Relaxed structures from a DFT study of Co on Ni's site at the 1/2⟨110⟩ edge dislocation in Ni (Fm-3m)

They can include metastable forms and reference structures, such as a clean host or a free molecule. Learned potentials proposed many of the starting structures, and made any amorphous part.

The defect in the dipole's cell (CoNi743, net moment 479.6 μB), relaxed in RPBE with the first 506 atoms held:
744
Lattice="39.1815 0 0 0.065 24.6281 2.177 0 0 8.7077" pbc="T T T"
Ni 5.108 1.244 0.644
Ni 7.734 1.296 0.631
Ni 10.379 1.299 0.629
Ni 13.014 1.258 0.639
Ni 28.683 6.847 0.636
Ni 23.668 6.92 0.636
Ni 26.174 6.865 0.636
Ni 31.193 6.863 0.636
Ni 33.701 6.915 0.635
Ni 21.172 7.009 0.636
Ni 36.202 7.001 0.634
Ni 18.698 7.128 0.649
Ni 38.684 7.111 0.64
Ni 33.866 0.796 0.716
Ni 36.464 0.9 0.699
Ni 39.068 1.021 0.682
Ni 2.495 1.144 0.663
Ni 15.633 1.165 0.658
Ni 1.95 7.242 0.672
Ni 16.267 7.271 0.694
Ni 4.35 7.377 0.751
Ni 13.881 7.39 0.792
Ni 6.726 7.414 0.866
Ni 9.112 7.386 0.933
Ni 11.504 7.396 0.901
Ni 17.029 3.124 1.344
Ni 3.725 3.226 1.322
Ni 14.4 3.247 1.309
Ni 6.372 3.305 1.284
Ni 9.052 3.316 1.261
Ni 11.738 3.307 1.273
Ni 32.53 2.794 1.404
Ni 35.106 2.874 1.392
Ni 37.691 2.981 1.375
Ni 1.107 3.103 1.352
Ni 24.971 8.947 1.364
Ni 27.45 8.913 1.356
Ni 29.931 8.911 1.356
Ni 32.411 8.943 1.363
Ni 22.498 9.021 1.375
Ni 34.887 9.013 1.372
Ni 20.04 9.131 1.393
Ni 37.35 9.117 1.386
Ni 0.614 9.246 1.412
Ni 17.6 9.268 1.424
Ni 34.765 15.207 1.408
Ni 3.046 9.382 1.454
Ni 15.171 9.404 1.471
Ni 5.475 9.473 1.51
Ni 12.743 9.474 1.529
Ni 37.196 15.342 1.452
Ni 0.458 15.472 1.48
Ni 2.919 15.581 1.495
Ni 15.308 15.595 1.495
Ni 5.393 15.655 1.505
Ni 7.874 15.692 1.512
Ni 10.355 15.694 1.513
Ni 12.835 15.663 1.506
Ni 7.901 9.487 1.557
Ni 10.321 9.48 1.565
Ni 7.706 5.32 1.839
Ni 10.4 5.315 1.826
Ni 4.979 5.29 1.928
Ni 13.115 5.297 1.888
Ni 18.449 5.08 2.047
Ni 2.304 5.186 2.016
Ni 15.824 5.208 1.991
Ni 26.131 4.813 2.101
Ni 28.675 4.793 2.104
Ni 31.219 4.811 2.102
Ni 23.583 4.872 2.093
Ni 33.765 4.868 2.095
Ni 21.026 4.964 2.076
Ni 36.318 4.956 2.081
Ni 38.884 5.065 2.058
Ni 31.156 10.986 2.083
Ni 33.618 11.035 2.101
Ni 36.073 11.129 2.122
Ni 38.519 11.255 2.146
Ni 6.521 23.87 2.143
Ni 9.123 23.899 2.14
Ni 11.729 23.88 2.143
Ni 1.777 11.389 2.175
Ni 16.441 11.41 2.183
Ni 4.22 11.498 2.208
Ni 13.998 11.509 2.219
Ni 6.668 11.551 2.242
Ni 35.863 17.345 2.189
Ni 38.304 17.478 2.225
Ni 1.602 17.592 2.234
Ni 4.101 17.68 2.233
Ni 6.608 17.737 2.232
Ni 11.627 17.743 2.233
Ni 14.134 17.693 2.233
Ni 9.118 17.758 2.233
Ni 35.293 23.446 2.207
Ni 37.903 23.568 2.189
Ni 1.325 23.69 2.171
Ni 3.924 23.797 2.155
Ni 14.329 23.814 2.152
Ni 9.111 11.559 2.261
Ni 11.552 11.55 2.251
Ni 1.19 1.083 2.85
Ni 3.801 1.199 2.83
Ni 14.324 1.217 2.825
Ni 6.419 1.277 2.813
Ni 9.055 1.302 2.806
Ni 11.7 1.285 2.81
Ni 29.938 6.85 2.813
Ni 24.92 6.888 2.813
Ni 27.428 6.852 2.813
Ni 32.447 6.885 2.813
Ni 22.418 6.961 2.812
Ni 34.953 6.954 2.812
Ni 19.931 7.065 2.817
Ni 37.446 7.053 2.812
Ni 0.732 7.174 2.829
Ni 17.476 7.196 2.843
Ni 34.812 13.142 2.85
Ni 35.164 0.845 2.885
Ni 37.765 0.959 2.868
Ni 3.156 7.313 2.882
Ni 15.07 7.342 2.914
Ni 37.253 13.266 2.881
Ni 0.512 13.399 2.909
Ni 2.961 13.516 2.931
Ni 15.26 13.531 2.935
Ni 5.305 19.762 2.947
Ni 7.85 19.805 2.942
Ni 10.393 19.809 2.942
Ni 12.938 19.773 2.947
Ni 5.539 7.412 2.986
Ni 12.693 7.405 3.028
Ni 5.42 13.593 2.951
Ni 7.882 13.627 2.967
Ni 10.342 13.628 2.97
Ni 12.802 13.6 2.956
Ni 36.792 19.465 3.01
Ni 0.195 19.583 2.977
Ni 2.755 19.685 2.958
Ni 7.917 7.398 3.088
Ni 10.31 7.385 3.107
Ni 7.709 3.316 3.446
Ni 10.396 3.313 3.439
Ni 38.988 3.041 3.541
Ni 18.335 3.058 3.535
Ni 2.413 3.166 3.515
Ni 15.718 3.189 3.505
Ni 5.044 3.275 3.48
Ni 13.074 3.287 3.467
Ni 26.21 8.926 3.536
Ni 28.69 8.908 3.532
Ni 31.171 8.923 3.536
Ni 23.733 8.979 3.546
Ni 33.65 8.973 3.544
Ni 31.243 2.767 3.585
Ni 33.817 2.83 3.576
Ni 36.397 2.925 3.561
Ni 21.267 9.072 3.56
Ni 36.121 9.061 3.555
Ni 18.818 9.197 3.583
Ni 38.576 9.179 3.574
Ni 1.832 9.315 3.608
Ni 16.385 9.34 3.623
Ni 35.98 15.273 3.609
Ni 38.416 15.409 3.645
Ni 3.975 21.765 3.647
Ni 6.55 21.832 3.638
Ni 11.697 21.841 3.638
Ni 14.274 21.78 3.647
Ni 9.123 21.859 3.636
Ni 4.26 9.437 3.658
Ni 13.957 9.45 3.677
Ni 6.689 9.487 3.714
Ni 9.111 9.482 3.743
Ni 11.531 9.481 3.729
Ni 1.686 15.53 3.666
Ni 4.155 15.623 3.677
Ni 14.072 15.634 3.678
Ni 6.633 15.678 3.686
Ni 9.115 15.697 3.69
Ni 11.595 15.683 3.687
Ni 35.373 21.423 3.711
Ni 37.983 21.548 3.684
Ni 1.394 21.666 3.663
Ni 9.055 5.318 4.001
Ni 11.751 5.312 4.023
Ni 6.346 5.315 4.052
Ni 14.48 5.262 4.12
Ni 19.742 5.019 4.241
Ni 37.598 5.008 4.248
Ni 0.997 5.125 4.218
Ni 17.145 5.144 4.201
Ni 3.63 5.245 4.156
Ni 24.858 4.838 4.275
Ni 27.404 4.798 4.28
Ni 29.947 4.797 4.28
Ni 32.491 4.835 4.277
Ni 22.306 4.915 4.263
Ni 35.04 4.909 4.266
Ni 32.387 11.005 4.269
Ni 34.847 11.077 4.288
Ni 37.297 11.19 4.31
Ni 0.557 11.322 4.337
Ni 17.661 11.343 4.344
Ni 34.66 17.274 4.329
Ni 2.625 23.747 4.339
Ni 5.222 23.839 4.325
Ni 15.63 23.765 4.337
Ni 7.821 23.89 4.318
Ni 10.426 23.895 4.318
Ni 13.029 23.852 4.323
Ni 2.998 11.449 4.368
Ni 5.444 11.532 4.402
Ni 12.774 11.536 4.413
Ni 15.22 11.467 4.377
Ni 7.89 11.559 4.431
Ni 10.331 11.557 4.436
Ni 37.078 17.414 4.389
Ni 0.359 17.538 4.409
Ni 2.849 17.64 4.411
Ni 5.354 17.713 4.409
Ni 12.881 17.723 4.41
Ni 7.863 17.752 4.409
Ni 10.373 17.755 4.41
Ni 33.986 23.393 4.394
Ni 36.598 23.506 4.375
Ni 39.206 23.63 4.357
Ni 39.068 1.021 5.036
Ni 2.495 1.144 5.017
Ni 5.109 1.244 4.998
Ni 15.633 1.165 5.012
Ni 7.734 1.296 4.985
Ni 10.379 1.299 4.983
Ni 13.014 1.258 4.993
Ni 28.683 6.847 4.99
Ni 23.668 6.92 4.989
Ni 26.174 6.865 4.99
Ni 31.193 6.863 4.99
Ni 33.701 6.915 4.989
Ni 21.172 7.009 4.99
Ni 36.202 7.001 4.988
Ni 18.698 7.128 5.003
Ni 38.684 7.111 4.994
Ni 1.95 7.242 5.026
Ni 16.267 7.271 5.048
Ni 33.589 13.097 5.01
Ni 36.033 13.2 5.043
Ni 33.866 0.796 5.069
Ni 36.464 0.9 5.053
Ni 4.35 7.376 5.105
Ni 13.881 7.39 5.146
Ni 38.473 13.333 5.073
Ni 1.735 13.461 5.097
Ni 16.486 13.479 5.1
Ni 4.189 13.56 5.118
Ni 6.651 13.615 5.137
Ni 9.112 13.63 5.148
Ni 11.572 13.618 5.142
Ni 14.032 13.571 5.123
Ni 1.477 19.636 5.143
Ni 4.031 19.727 5.128
Ni 14.212 19.741 5.128
Ni 6.578 19.788 5.12
Ni 9.122 19.812 5.119
Ni 11.665 19.796 5.121
Ni 6.726 7.414 5.22
Ni 35.48 19.403 5.214
Ni 38.089 19.525 5.168
Ni 9.112 7.386 5.287
Ni 11.504 7.395 5.255
Ni 6.372 3.305 5.638
Ni 9.051 3.316 5.615
Ni 11.738 3.307 5.626
Ni 35.106 2.874 5.746
Ni 37.691 2.981 5.728
Ni 1.107 3.103 5.706
Ni 17.029 3.124 5.698
Ni 3.725 3.226 5.675
Ni 14.4 3.247 5.663
Ni 24.971 8.947 5.717
Ni 27.45 8.913 5.71
Ni 29.931 8.911 5.71
Ni 32.411 8.943 5.716
Ni 22.498 9.021 5.729
Ni 34.887 9.013 5.726
Ni 20.04 9.131 5.746
Ni 37.35 9.117 5.739
Ni 32.53 2.794 5.758
Ni 0.614 9.246 5.765
Ni 17.6 9.268 5.778
Ni 3.046 9.382 5.808
Ni 15.171 9.404 5.825
Ni 34.765 15.207 5.761
Ni 37.196 15.342 5.806
Ni 0.458 15.472 5.834
Ni 2.919 15.581 5.849
Ni 15.308 15.595 5.849
Ni 0.1 21.609 5.85
Ni 2.686 21.719 5.832
Ni 5.263 21.803 5.819
Ni 12.985 21.815 5.818
Ni 7.837 21.851 5.813
Ni 10.41 21.855 5.814
Ni 5.475 9.473 5.864
Ni 7.901 9.487 5.911
Ni 10.321 9.48 5.919
Ni 12.743 9.474 5.883
Ni 5.393 15.655 5.858
Ni 7.874 15.692 5.866
Ni 10.355 15.694 5.867
Ni 12.835 15.663 5.86
Ni 36.681 21.485 5.874
Ni 7.706 5.32 6.193
Ni 10.4 5.315 6.18
Ni 13.115 5.297 6.241
Ni 15.824 5.208 6.345
Ni 4.98 5.29 6.282
Ni 23.583 4.872 6.447
Ni 33.765 4.868 6.449
Ni 21.026 4.964 6.43
Ni 36.318 4.956 6.435
Ni 18.449 5.08 6.401
Ni 38.884 5.065 6.412
Ni 2.304 5.186 6.37
Ni 31.156 10.986 6.437
Ni 26.131 4.813 6.455
Ni 28.675 4.793 6.458
Ni 31.219 4.811 6.456
Ni 33.618 11.035 6.455
Ni 36.073 11.129 6.476
Ni 38.519 11.255 6.5
Ni 1.777 11.389 6.529
Ni 16.441 11.41 6.537
Ni 35.863 17.345 6.543
Ni 37.903 23.568 6.542
Ni 1.325 23.69 6.525
Ni 3.924 23.797 6.508
Ni 14.329 23.814 6.506
Ni 6.521 23.87 6.497
Ni 9.123 23.899 6.494
Ni 11.729 23.88 6.496
Ni 4.22 11.498 6.562
Ni 13.998 11.509 6.572
Ni 6.668 11.551 6.596
Ni 9.111 11.559 6.614
Ni 11.552 11.55 6.605
Ni 38.304 17.478 6.579
Ni 1.602 17.592 6.588
Ni 4.101 17.68 6.587
Ni 6.608 17.737 6.586
Ni 11.627 17.743 6.587
Ni 14.134 17.693 6.587
Ni 9.118 17.758 6.587
Ni 35.293 23.446 6.561
Ni 35.164 0.845 7.239
Ni 37.765 0.959 7.222
Ni 1.19 1.083 7.204
Ni 3.801 1.199 7.184
Ni 14.324 1.217 7.179
Ni 6.419 1.277 7.167
Ni 9.056 1.302 7.16
Ni 11.699 1.285 7.164
Ni 29.938 6.85 7.167
Ni 24.92 6.888 7.167
Ni 27.428 6.852 7.167
Ni 32.447 6.885 7.167
Ni 22.418 6.961 7.166
Ni 34.953 6.954 7.166
Ni 19.931 7.065 7.171
Ni 37.446 7.053 7.167
Ni 0.732 7.174 7.183
Ni 17.476 7.196 7.197
Ni 3.156 7.313 7.236
Ni 34.812 13.142 7.204
Ni 37.253 13.266 7.235
Ni 15.07 7.342 7.268
Ni 5.539 7.412 7.34
Ni 0.512 13.399 7.263
Ni 2.961 13.516 7.285
Ni 15.26 13.531 7.289
Ni 5.42 13.593 7.305
Ni 7.882 13.627 7.321
Ni 10.342 13.628 7.324
Ni 12.802 13.6 7.31
Ni 0.195 19.583 7.331
Ni 2.755 19.685 7.312
Ni 5.305 19.762 7.3
Ni 7.85 19.805 7.296
Ni 10.393 19.809 7.296
Ni 12.938 19.773 7.301
Ni 7.917 7.398 7.442
Ni 12.694 7.405 7.382
Ni 36.792 19.465 7.364
Ni 10.31 7.385 7.461
Ni 5.044 3.275 7.834
Ni 7.709 3.316 7.8
Ni 10.396 3.314 7.793
Ni 13.074 3.287 7.821
Ni 31.243 2.767 7.939
Ni 33.817 2.83 7.93
Ni 36.397 2.925 7.915
Ni 38.988 3.041 7.895
Ni 18.335 3.058 7.889
Ni 2.413 3.167 7.869
Ni 15.718 3.19 7.859
Ni 26.21 8.926 7.89
Ni 28.69 8.908 7.886
Ni 31.171 8.923 7.89
Ni 23.733 8.979 7.9
Ni 33.65 8.973 7.898
Ni 21.267 9.072 7.914
Ni 36.121 9.061 7.909
Ni 18.818 9.197 7.937
Ni 38.576 9.179 7.928
Ni 1.832 9.315 7.962
Ni 16.385 9.34 7.977
Ni 4.26 9.437 8.012
Ni 13.957 9.45 8.031
Ni 35.98 15.273 7.963
Ni 38.416 15.409 7.999
Ni 1.686 15.53 8.02
Ni 4.155 15.623 8.031
Ni 14.072 15.634 8.032
Ni 6.633 15.678 8.04
Ni 9.115 15.697 8.045
Ni 11.595 15.683 8.042
Ni 37.984 21.548 8.038
Ni 1.394 21.666 8.017
Ni 3.975 21.765 8.001
Ni 6.55 21.832 7.992
Ni 11.697 21.841 7.992
Ni 14.274 21.78 8.001
Ni 9.123 21.859 7.99
Ni 6.689 9.487 8.068
Ni 9.111 9.482 8.098
Ni 11.531 9.481 8.083
Ni 35.373 21.423 8.065
Ni 6.346 5.315 8.406
Ni 9.054 5.318 8.355
Ni 11.751 5.312 8.377
Ni 3.63 5.245 8.51
Ni 14.48 5.262 8.474
Ni 24.858 4.838 8.629
Ni 27.404 4.798 8.634
Ni 29.947 4.797 8.635
Ni 32.491 4.835 8.631
Ni 22.306 4.915 8.617
Ni 35.04 4.909 8.62
Ni 19.742 5.019 8.595
Ni 37.598 5.008 8.602
Ni 0.997 5.125 8.572
Ni 17.145 5.144 8.556
Ni 32.387 11.005 8.623
Ni 34.847 11.077 8.642
Ni 37.297 11.19 8.664
Ni 0.557 11.322 8.691
Ni 17.661 11.343 8.698
Ni 2.998 11.449 8.722
Ni 15.22 11.467 8.731
Ni 34.66 17.274 8.683
Ni 37.078 17.414 8.743
Ni 33.986 23.393 8.749
Ni 36.598 23.506 8.729
Ni 39.206 23.63 8.711
Ni 2.625 23.747 8.694
Ni 5.222 23.839 8.679
Ni 15.63 23.765 8.691
Ni 7.821 23.89 8.672
Ni 10.426 23.895 8.672
Ni 13.029 23.852 8.677
Ni 5.444 11.532 8.757
Ni 12.774 11.536 8.767
Ni 7.89 11.559 8.785
Ni 10.331 11.557 8.79
Ni 0.359 17.538 8.763
Ni 2.85 17.64 8.765
Ni 5.354 17.713 8.763
Ni 12.881 17.723 8.764
Ni 7.863 17.752 8.763
Ni 10.373 17.755 8.764
Ni 33.589 13.097 9.364
Ni 36.033 13.2 9.397
Ni 38.473 13.333 9.427
Ni 1.735 13.461 9.452
Ni 16.486 13.479 9.454
Ni 4.189 13.56 9.472
Ni 6.651 13.615 9.491
Ni 9.112 13.63 9.502
Ni 11.572 13.618 9.496
Ni 14.032 13.571 9.477
Ni 38.089 19.525 9.522
Ni 1.477 19.636 9.497
Ni 4.031 19.727 9.482
Ni 14.212 19.741 9.482
Ni 6.578 19.788 9.475
Ni 9.121 19.812 9.473
Ni 11.665 19.796 9.475
Ni 35.48 19.403 9.569
Ni 36.681 21.485 10.228
Ni 0.1 21.609 10.204
Ni 2.686 21.719 10.186
Ni 5.263 21.803 10.173
Ni 12.985 21.815 10.173
Ni 7.837 21.851 10.168
Ni 10.41 21.855 10.168
Ni 26.061 0.731 0.726
Ni 28.667 0.708 0.729
Ni 31.269 0.729 0.726
Ni 23.46 0.801 0.715
Ni 20.857 0.91 0.699
Ni 18.248 1.038 0.679
Ni 25.067 15.138 1.345
Ni 24.807 2.797 1.403
Ni 27.382 2.752 1.409
Ni 29.956 2.751 1.409
Ni 22.227 2.881 1.39
Ni 19.637 2.994 1.37
Ni 32.335 15.127 1.351
Ni 22.639 15.213 1.403
Ni 20.209 15.353 1.449
Ni 17.767 15.489 1.478
Ni 28.701 17.222 1.931
Ni 26.308 17.213 1.974
Ni 31.09 17.193 1.989
Ni 23.775 11.042 2.102
Ni 26.235 10.991 2.082
Ni 28.695 10.975 2.074
Ni 21.322 11.14 2.125
Ni 23.93 17.228 2.084
Ni 33.467 17.216 2.102
Ni 18.879 11.272 2.152
Ni 21.542 17.349 2.181
Ni 19.107 17.493 2.222
Ni 16.631 17.608 2.233
Ni 27.409 23.313 2.241
Ni 30.05 23.307 2.239
Ni 24.774 23.356 2.23
Ni 32.678 23.351 2.227
Ni 22.154 23.455 2.209
Ni 19.541 23.581 2.188
Ni 16.931 23.709 2.169
Ni 16.941 1.103 2.845
Ni 29.919 13.046 2.788
Ni 22.588 13.15 2.849
Ni 25.034 13.075 2.813
Ni 27.478 13.05 2.787
Ni 32.364 13.067 2.815
Ni 27.363 0.713 2.905
Ni 29.968 0.712 2.906
Ni 24.76 0.762 2.898
Ni 32.568 0.757 2.899
Ni 22.16 0.852 2.884
Ni 19.554 0.973 2.866
Ni 20.149 13.278 2.882
Ni 17.709 13.417 2.911
Ni 20.646 19.475 3.015
Ni 18.052 19.599 2.979
Ni 15.489 19.701 2.958
Ni 34.149 19.347 3.078
Ni 23.309 19.355 3.089
Ni 26.021 19.3 3.19
Ni 28.724 19.289 3.219
Ni 31.427 19.287 3.181
Ni 26.279 15.127 3.497
Ni 28.7 15.125 3.477
Ni 31.121 15.117 3.502
Ni 28.669 2.746 3.587
Ni 23.518 2.835 3.575
Ni 26.095 2.769 3.584
Ni 20.934 2.934 3.558
Ni 23.852 15.162 3.552
Ni 33.55 15.157 3.557
Ni 21.425 15.281 3.605
Ni 18.991 15.424 3.643
Ni 16.54 15.546 3.665
Ni 32.739 21.32 3.747
Ni 22.072 21.429 3.714
Ni 19.456 21.561 3.685
Ni 16.858 21.683 3.663
Ni 24.711 21.33 3.759
Ni 27.383 21.294 3.782
Ni 30.07 21.289 3.779
Ni 27.502 17.222 4.117
Ni 29.898 17.211 4.125
Ni 25.12 17.201 4.203
Ni 32.278 17.189 4.221
Ni 25.004 11.011 4.269
Ni 27.465 10.979 4.253
Ni 29.925 10.977 4.254
Ni 22.547 11.085 4.29
Ni 20.1 11.203 4.315
Ni 22.742 17.28 4.316
Ni 20.332 17.425 4.384
Ni 17.873 17.554 4.407
Ni 15.384 17.655 4.41
Ni 26.088 23.327 4.413
Ni 28.729 23.304 4.418
Ni 31.367 23.322 4.411
Ni 23.463 23.399 4.397
Ni 20.848 23.516 4.375
Ni 18.235 23.646 4.355
Ni 18.248 1.038 5.033
Ni 28.698 13.047 4.961
Ni 23.811 13.103 5.008
Ni 26.256 13.058 4.974
Ni 31.141 13.051 4.976
Ni 21.368 13.21 5.043
Ni 26.06 0.731 5.08
Ni 28.665 0.706 5.082
Ni 31.269 0.729 5.08
Ni 23.46 0.801 5.07
Ni 20.858 0.91 5.052
Ni 18.929 13.349 5.074
Ni 16.768 19.653 5.144
Ni 21.959 19.411 5.225
Ni 19.344 19.54 5.172
Ni 24.663 19.314 5.325
Ni 32.793 19.306 5.308
Ni 27.387 19.291 5.395
Ni 30.07 19.285 5.389
Ni 22.227 2.881 5.744
Ni 19.636 2.994 5.724
Ni 25.067 15.136 5.699
Ni 27.49 15.126 5.659
Ni 29.91 15.12 5.661
Ni 32.335 15.127 5.705
Ni 24.807 2.797 5.757
Ni 27.382 2.752 5.763
Ni 29.956 2.751 5.763
Ni 22.638 15.214 5.756
Ni 20.209 15.353 5.803
Ni 17.768 15.489 5.832
Ni 18.154 21.625 5.85
Ni 15.564 21.736 5.831
Ni 26.044 21.302 5.949
Ni 31.409 21.295 5.943
Ni 23.387 21.368 5.913
Ni 34.06 21.365 5.905
Ni 20.76 21.495 5.876
Ni 28.729 21.291 5.963
Ni 26.309 17.209 6.328
Ni 28.701 17.221 6.286
Ni 31.09 17.194 6.342
Ni 26.234 10.991 6.436
Ni 28.694 10.975 6.428
Ni 23.932 17.222 6.439
Ni 23.775 11.042 6.456
Ni 21.322 11.14 6.479
Ni 18.879 11.272 6.505
Ni 33.467 17.216 6.456
Ni 21.543 17.351 6.534
Ni 19.54 23.581 6.542
Ni 16.932 23.709 6.523
Ni 19.108 17.493 6.576
Ni 16.632 17.608 6.587
Ni 27.406 23.309 6.594
Ni 30.051 23.308 6.593
Ni 24.773 23.357 6.581
Ni 32.678 23.351 6.581
Ni 22.156 23.453 6.563
Ni 27.478 13.049 7.141
Ni 29.919 13.046 7.142
Ni 22.16 0.851 7.238
Ni 19.554 0.972 7.219
Ni 16.941 1.103 7.2
Ni 22.588 13.15 7.203
Ni 25.034 13.074 7.167
Ni 32.365 13.067 7.169
Ni 20.148 13.277 7.236
Ni 27.362 0.713 7.259
Ni 29.968 0.712 7.259
Ni 24.76 0.76 7.253
Ni 32.568 0.757 7.253
Ni 17.709 13.417 7.265
Ni 18.052 19.599 7.333
Ni 15.489 19.701 7.312
Ni 34.149 19.347 7.431
Ni 20.647 19.476 7.373
Ni 31.427 19.287 7.535
Ni 23.311 19.351 7.455
Ni 26.023 19.296 7.551
Ni 28.726 19.288 7.579
Ni 28.7 15.124 7.831
Ni 28.669 2.746 7.94
Ni 23.518 2.834 7.929
Ni 26.095 2.769 7.938
Ni 20.934 2.934 7.912
Ni 26.28 15.125 7.851
Ni 31.121 15.117 7.856
Ni 23.853 15.164 7.905
Ni 33.55 15.157 7.911
Ni 21.424 15.279 7.958
Ni 18.99 15.424 7.996
Ni 16.54 15.546 8.019
Ni 19.455 21.561 8.039
Ni 16.858 21.683 8.017
Ni 24.711 21.32 8.112
Ni 27.387 21.294 8.135
Ni 30.071 21.289 8.134
Ni 32.739 21.32 8.101
Ni 22.07 21.428 8.068
Ni 27.501 17.217 8.472
Ni 29.898 17.21 8.48
Ni 25.004 11.011 8.623
Ni 27.464 10.979 8.607
Ni 29.925 10.977 8.608
Ni 22.547 11.085 8.644
Ni 25.116 17.212 8.555
Ni 32.278 17.189 8.575
Ni 20.1 11.203 8.669
Ni 22.739 17.273 8.67
Ni 20.331 17.425 8.738
Ni 20.848 23.515 8.729
Ni 18.235 23.646 8.709
Ni 17.873 17.554 8.76
Ni 15.384 17.654 8.764
Ni 26.087 23.325 8.767
Ni 28.729 23.304 8.772
Ni 31.368 23.322 8.765
Ni 23.465 23.396 8.75
Ni 28.698 13.046 9.315
Ni 26.256 13.058 9.328
Ni 31.141 13.051 9.33
Ni 23.811 13.105 9.362
Ni 21.368 13.209 9.397
Ni 18.929 13.349 9.428
Ni 19.341 19.539 9.525
Ni 16.767 19.653 9.498
Ni 21.972 19.409 9.58
Co 24.683 19.312 9.688
Ni 27.375 19.292 9.746
Ni 30.075 19.285 9.742
Ni 32.795 19.306 9.661
Ni 27.49 15.126 10.012
Ni 29.909 15.119 10.015
Ni 20.763 21.493 10.229
Ni 18.154 21.625 10.204
Ni 15.564 21.736 10.185
Ni 26.035 21.296 10.299
Ni 28.726 21.289 10.315
Ni 31.41 21.296 10.296
Ni 23.396 21.361 10.261
Ni 34.06 21.365 10.259
